Relaxed structures: Pm-3m SrTiO3(110) on P42/mnm SnO2(110)

3 cells of SrTiO3(110) on 3 of SnO2(110), with [1-11] along [1-10]; the film is strained by +0.6% and −0.6% in the plane and +0.1% along its normal. The learned potential PET-MAD placed the film on the substrate, for up to three pairs of terminations. DFT then relaxed up to 6 Å on each side of the interface, with the rest of the substrate held and the rest of the film rigid, and the same atoms of each slab alone.

The strained slab of Pm-3m SrTiO3(110) alone (63 O, 21 Sr and 21 Ti atoms), relaxed in r2SCAN+rVV10:
105
Lattice="0 6.7203 0 -9.6145 0 0 0 0 32" pbc="T T F"
O -5.522 0.283 6.68
O -8.726 2.524 6.68
O -2.316 4.764 6.679
O -1.759 2.173 7.611
O -4.963 4.413 7.612
O -8.168 6.654 7.612
Sr -3.241 0.108 7.723
Ti -9.527 1.378 7.719
Sr -6.445 2.348 7.723
Ti -3.117 3.618 7.719
Sr -0.036 4.588 7.724
Ti -6.323 5.858 7.72
O -4.195 2.14 8.941
O -7.399 4.38 8.941
O -0.99 6.62 8.941
O -8.991 2.139 9.274
O -2.58 4.379 9.274
O -5.785 6.619 9.274
O -3.279 0.048 10.466
Sr -8.05 0.085 10.514
Ti -4.826 1.236 10.456
O -6.484 2.288 10.465
Sr -1.64 2.325 10.514
Ti -8.031 3.476 10.456
O -0.074 4.529 10.465
Sr -4.844 4.565 10.514
Ti -1.621 5.716 10.456
O -0.83 0.106 11.788
O -4.035 2.346 11.788
O -7.239 4.586 11.788
O -5.642 0.106 11.912
O -8.846 2.346 11.912
O -2.437 4.585 11.912
O -8.052 0.091 13.23
Sr -3.244 0.091 13.23
Ti -0.039 1.211 13.23
Sr -6.449 2.331 13.23
O -1.642 2.331 13.23
Ti -3.244 3.451 13.23
O -4.847 4.571 13.23
Sr -0.039 4.571 13.23
Ti -6.449 5.691 13.23
O -5.648 0.091 14.611
O -0.841 0.091 14.611
O -8.853 2.331 14.611
O -4.045 2.331 14.611
O -7.25 4.571 14.611
O -2.443 4.571 14.611
Sr -8.052 0.091 15.992
O -3.244 0.091 15.992
Ti -4.847 1.211 15.992
O -6.449 2.331 15.992
Sr -1.642 2.331 15.992
Ti -8.052 3.451 15.992
Sr -4.847 4.571 15.992
O -0.039 4.571 15.992
Ti -1.642 5.691 15.992
O -5.648 0.091 17.373
O -0.841 0.091 17.373
O -8.853 2.331 17.373
O -4.045 2.331 17.373
O -7.25 4.571 17.373
O -2.443 4.571 17.373
O -8.052 0.091 18.754
Sr -3.244 0.091 18.754
Ti -0.039 1.211 18.754
Sr -6.449 2.331 18.754
O -1.642 2.331 18.754
Ti -3.244 3.451 18.754
O -4.847 4.571 18.754
Sr -0.039 4.571 18.754
Ti -6.449 5.691 18.754
O -5.648 0.091 20.134
O -0.841 0.091 20.134
O -8.853 2.331 20.134
O -4.045 2.331 20.134
O -7.25 4.571 20.134
O -2.443 4.571 20.134
Sr -8.029 0.112 21.479
O -3.254 0.081 21.516
Ti -4.81 1.261 21.526
O -6.459 2.321 21.516
Sr -1.619 2.352 21.479
Ti -8.015 3.501 21.526
Sr -4.824 4.592 21.479
O -0.049 4.561 21.516
Ti -1.605 5.741 21.526
O -8.955 2.185 22.749
O -2.545 4.425 22.749
O -5.75 6.665 22.749
O -4.16 2.189 23.017
O -7.365 4.429 23.017
O -0.955 6.669 23.017
Sr -3.208 0.152 24.249
Sr -6.413 2.393 24.249
Sr -0.003 4.633 24.249
Ti -9.491 1.424 24.298
Ti -3.081 3.664 24.298
Ti -6.286 5.904 24.298
O -1.736 2.204 24.418
O -4.94 4.444 24.418
O -8.145 6.684 24.418
O -5.486 0.335 25.33
O -8.691 2.575 25.33
O -2.281 4.816 25.33
